Relaxed structures from a DFT study of SF6 adsorbed on Si(110), with one H on each top Si atom

They can include metastable forms and reference structures, such as a clean host or a free molecule. Learned potentials proposed many of the starting structures, and made any amorphous part.

A slab (F6H24SSi60), relaxed in r2SCAN+rVV10 with the first 24 atoms held:
91
Lattice="11.531 0 0 0 10.8715 0 0 0 31" pbc="T T F"
H 0 0.874 5
H 3.844 0.874 5
H 7.687 0.874 5
H 1.922 3.203 5
H 5.766 3.203 5
H 9.609 3.203 5
H 0 6.309 5
H 3.844 6.309 5
H 7.687 6.309 5
H 1.922 8.639 5
H 5.766 8.639 5
H 9.609 8.639 5
Si 0 0 6.214
Si 3.844 0 6.214
Si 7.687 0 6.214
Si 1.922 4.077 6.214
Si 5.766 4.077 6.214
Si 9.609 4.077 6.214
Si 0 5.436 6.214
Si 3.844 5.436 6.214
Si 7.687 5.436 6.214
Si 1.922 9.513 6.214
Si 5.766 9.513 6.214
Si 9.609 9.513 6.214
Si 0 1.359 8.129
Si 3.844 1.359 8.129
Si 7.688 1.359 8.129
Si 1.922 2.718 8.129
Si 5.766 2.717 8.127
Si 9.609 2.718 8.129
Si 0 6.795 8.129
Si 3.844 6.796 8.128
Si 7.688 6.796 8.129
Si 1.922 8.154 8.129
Si 5.766 8.154 8.129
Si 9.609 8.154 8.129
Si 0 0 10.048
Si 3.844 0 10.049
Si 7.688 0 10.049
Si 1.922 4.077 10.047
Si 5.766 4.078 10.043
Si 9.609 4.077 10.048
Si 0 5.436 10.048
Si 3.844 5.436 10.045
Si 7.688 5.436 10.047
Si 1.922 9.513 10.049
Si 5.766 9.513 10.049
Si 9.609 9.513 10.048
Si 0 1.36 11.968
Si 3.845 1.361 11.968
Si 7.687 1.36 11.968
Si 1.922 2.719 11.967
Si 5.766 2.721 11.962
Si 9.609 2.719 11.969
Si 0 6.795 11.969
Si 3.844 6.792 11.966
Si 7.687 6.795 11.968
Si 1.923 8.154 11.969
Si 5.765 8.153 11.969
Si 9.609 8.154 11.968
Si 1.922 4.085 13.879
Si 5.766 4.084 13.875
Si 9.609 4.086 13.88
Si 0 5.428 13.879
Si 3.843 5.427 13.878
Si 7.688 5.428 13.879
Si 1.923 9.522 13.879
Si 5.765 9.521 13.88
Si 9.609 9.522 13.878
Si 0.001 10.864 13.878
Si 3.845 10.866 13.88
Si 7.686 10.864 13.879
H 0.001 0.866 15.092
H 3.846 0.869 15.093
H 7.685 0.866 15.093
H 1.919 3.207 15.089
H 5.773 3.192 15.073
H 9.609 3.212 15.093
H 0.001 6.302 15.093
H 3.839 6.315 15.08
H 7.688 6.304 15.09
H 1.924 8.649 15.093
H 5.765 8.647 15.093
H 9.608 8.649 15.092
F 3.874 4.084 17.084
F 5.716 5.34 17.118
F 5.721 3.328 18.069
S 4.837 4.622 18.21
F 3.952 5.916 18.346
F 3.958 3.904 19.301
F 5.797 5.158 19.335

A slab (F6H24SSi60), relaxed in r2SCAN+rVV10 with the first 24 atoms held:
91
Lattice="11.531 0 0 0 10.8715 0 0 0 31" pbc="T T F"
H 0 0.874 5
H 3.844 0.874 5
H 7.687 0.874 5
H 1.922 3.203 5
H 5.766 3.203 5
H 9.609 3.203 5
H 0 6.309 5
H 3.844 6.309 5
H 7.687 6.309 5
H 1.922 8.639 5
H 5.766 8.639 5
H 9.609 8.639 5
Si 0 0 6.214
Si 3.844 0 6.214
Si 7.687 0 6.214
Si 1.922 4.077 6.214
Si 5.766 4.077 6.214
Si 9.609 4.077 6.214
Si 0 5.436 6.214
Si 3.844 5.436 6.214
Si 7.687 5.436 6.214
Si 1.922 9.513 6.214
Si 5.766 9.513 6.214
Si 9.609 9.513 6.214
Si 0 1.359 8.129
Si 3.843 1.359 8.129
Si 7.687 1.359 8.129
Si 1.922 2.718 8.129
Si 5.765 2.717 8.127
Si 9.609 2.718 8.129
Si 0 6.795 8.129
Si 3.843 6.796 8.128
Si 7.687 6.796 8.128
Si 1.922 8.154 8.129
Si 5.765 8.154 8.129
Si 9.609 8.154 8.129
Si -0.001 0.001 10.048
Si 3.844 0.001 10.049
Si 7.687 0.001 10.049
Si 1.922 4.077 10.048
Si 5.765 4.078 10.044
Si 9.609 4.077 10.048
Si 0 5.436 10.048
Si 3.843 5.436 10.046
Si 7.687 5.436 10.045
Si 1.921 9.514 10.048
Si 5.765 9.513 10.049
Si 9.609 9.513 10.048
Si 0 1.36 11.968
Si 3.845 1.361 11.969
Si 7.686 1.361 11.969
Si 1.922 2.719 11.969
Si 5.765 2.723 11.964
Si 9.609 2.719 11.968
Si 0 6.795 11.969
Si 3.843 6.795 11.966
Si 7.687 6.793 11.965
Si 1.922 8.155 11.968
Si 5.766 8.153 11.968
Si 9.608 8.154 11.968
Si 1.922 4.086 13.879
Si 5.764 4.089 13.875
Si 9.609 4.085 13.88
Si -0.001 5.428 13.88
Si 3.842 5.431 13.877
Si 7.689 5.43 13.877
Si 1.922 9.522 13.878
Si 5.766 9.52 13.88
Si 9.608 9.522 13.879
Si 0 10.864 13.878
Si 3.845 10.864 13.879
Si 7.686 10.865 13.88
H 0 0.866 15.092
H 3.845 0.866 15.093
H 7.685 0.868 15.093
H 1.924 3.213 15.093
H 5.757 3.2 15.075
H 9.609 3.211 15.093
H -0.001 6.302 15.093
H 3.837 6.31 15.086
H 7.698 6.318 15.079
H 1.923 8.648 15.091
H 5.766 8.646 15.093
H 9.607 8.649 15.093
F 5.793 5.56 17.064
F 7.513 4.145 17.164
F 5.522 3.539 17.954
S 6.501 4.744 18.212
F 7.479 5.95 18.464
F 5.491 5.343 19.258
F 7.206 3.928 19.357

A slab (F6H24SSi60), relaxed in r2SCAN+rVV10 with the first 24 atoms held:
91
Lattice="11.531 0 0 0 10.8715 0 0 0 31" pbc="T T F"
H 0 0.874 5
H 3.844 0.874 5
H 7.687 0.874 5
H 1.922 3.203 5
H 5.766 3.203 5
H 9.609 3.203 5
H 0 6.309 5
H 3.844 6.309 5
H 7.687 6.309 5
H 1.922 8.639 5
H 5.766 8.639 5
H 9.609 8.639 5
Si 0 0 6.214
Si 3.844 0 6.214
Si 7.687 0 6.214
Si 1.922 4.077 6.214
Si 5.766 4.077 6.214
Si 9.609 4.077 6.214
Si 0 5.436 6.214
Si 3.844 5.436 6.214
Si 7.687 5.436 6.214
Si 1.922 9.513 6.214
Si 5.766 9.513 6.214
Si 9.609 9.513 6.214
Si 0 1.359 8.129
Si 3.844 1.359 8.129
Si 7.687 1.359 8.128
Si 1.922 2.718 8.129
Si 5.765 2.718 8.128
Si 9.609 2.718 8.128
Si 0 6.795 8.128
Si 3.844 6.795 8.128
Si 7.687 6.795 8.129
Si 1.922 8.154 8.128
Si 5.766 8.153 8.129
Si 9.609 8.153 8.129
Si 1.922 4.077 10.048
Si 5.765 4.078 10.045
Si 9.609 4.078 10.045
Si 0 5.437 10.048
Si 3.843 5.437 10.048
Si 7.687 5.436 10.049
Si 1.922 9.512 10.048
Si 5.766 9.511 10.049
Si 9.608 9.511 10.049
Si -0.001 10.87 10.048
Si 3.844 10.87 10.048
Si 7.687 10.87 10.046
Si 0 1.359 11.967
Si 3.843 1.359 11.967
Si 7.687 1.36 11.962
Si 1.921 2.718 11.967
Si 5.765 2.718 11.962
Si 9.609 2.718 11.963
Si 0 6.796 11.968
Si 3.843 6.795 11.968
Si 7.687 6.789 11.974
Si 1.922 8.155 11.969
Si 5.767 8.152 11.97
Si 9.607 8.152 11.97
Si 1.921 4.085 13.878
Si 5.761 4.08 13.875
Si 9.613 4.08 13.875
Si 0 5.427 13.877
Si 3.843 5.427 13.877
Si 7.687 5.418 13.886
Si 1.921 9.523 13.88
Si 5.766 9.523 13.879
Si 9.608 9.523 13.879
Si 3.844 10.865 13.88
Si 7.687 10.866 13.873
Si 11.53 10.865 13.88
H 3.847 0.868 15.093
H 7.687 0.875 15.08
H 11.527 0.868 15.093
H 1.921 3.212 15.092
H 5.745 3.195 15.079
H 9.628 3.196 15.079
H 3.846 6.299 15.092
H 7.687 6.291 15.1
H 11.528 6.299 15.092
H 1.921 8.649 15.092
H 5.769 8.651 15.094
H 9.605 8.651 15.094
F 7.674 3.799 17.113
F 6.584 1.892 17.482
F 8.809 1.914 17.458
S 7.697 2.702 18.244
F 6.585 3.492 19.029
F 8.811 3.513 19.005
F 7.72 1.609 19.375

A slab (F6H24SSi60), relaxed in r2SCAN+rVV10 with the first 24 atoms held:
91
Lattice="11.531 0 0 0 10.8715 0 0 0 31" pbc="T T F"
H 0 0.874 5
H 3.844 0.874 5
H 7.687 0.874 5
H 1.922 3.203 5
H 5.766 3.203 5
H 9.609 3.203 5
H 0 6.309 5
H 3.844 6.309 5
H 7.687 6.309 5
H 1.922 8.639 5
H 5.766 8.639 5
H 9.609 8.639 5
Si 0 0 6.214
Si 3.844 0 6.214
Si 7.687 0 6.214
Si 1.922 4.077 6.214
Si 5.766 4.077 6.214
Si 9.609 4.077 6.214
Si 0 5.436 6.214
Si 3.844 5.436 6.214
Si 7.687 5.436 6.214
Si 1.922 9.513 6.214
Si 5.766 9.513 6.214
Si 9.609 9.513 6.214
Si 0 1.36 8.128
Si 3.844 1.36 8.128
Si 7.687 1.36 8.129
Si 1.922 2.718 8.128
Si 5.766 2.718 8.129
Si 9.609 2.718 8.13
Si 0 6.795 8.129
Si 3.844 6.795 8.129
Si 7.687 6.795 8.128
Si 1.922 8.154 8.129
Si 5.766 8.154 8.129
Si 9.609 8.153 8.127
Si 0 0.002 10.048
Si 3.844 0.001 10.047
Si 7.688 0.002 10.05
Si 1.923 4.078 10.047
Si 5.766 4.076 10.048
Si 9.609 4.077 10.05
Si 0 5.435 10.047
Si 3.845 5.436 10.048
Si 7.688 5.436 10.046
Si 1.922 9.514 10.048
Si 5.766 9.514 10.048
Si 9.61 9.514 10.044
Si 0.001 1.363 11.967
Si 3.844 1.359 11.968
Si 7.689 1.357 11.974
Si 1.923 2.72 11.967
Si 5.766 2.716 11.968
Si 9.608 2.721 11.973
Si 0.001 6.795 11.966
Si 3.844 6.795 11.967
Si 7.687 6.796 11.964
Si 1.922 8.155 11.967
Si 5.766 8.155 11.966
Si 9.61 8.154 11.96
Si 1.921 4.088 13.878
Si 5.764 4.085 13.877
Si 9.608 4.092 13.884
Si 0 5.433 13.879
Si 3.844 5.429 13.879
Si 7.683 5.431 13.875
Si 1.923 9.522 13.878
Si 5.765 9.518 13.879
Si 9.616 9.52 13.868
Si 0.003 10.866 13.875
Si 3.845 10.863 13.878
Si 7.69 10.857 13.885
H 3.845 0.866 15.091
H 7.693 0.857 15.099
H 11.529 0.865 15.091
H 1.92 3.214 15.091
H 5.768 3.214 15.092
H 9.607 3.22 15.099
H 0.007 6.31 15.09
H 3.846 6.302 15.092
H 7.669 6.311 15.082
H 1.92 8.649 15.092
H 5.756 8.64 15.089
H 9.636 8.634 15.069
F 9.52 6.867 17.138
F 7.777 8.256 17.081
F 9.69 8.907 18.013
S 8.714 7.688 18.213
F 7.737 6.47 18.408
F 9.649 7.123 19.345
F 7.909 8.508 19.288
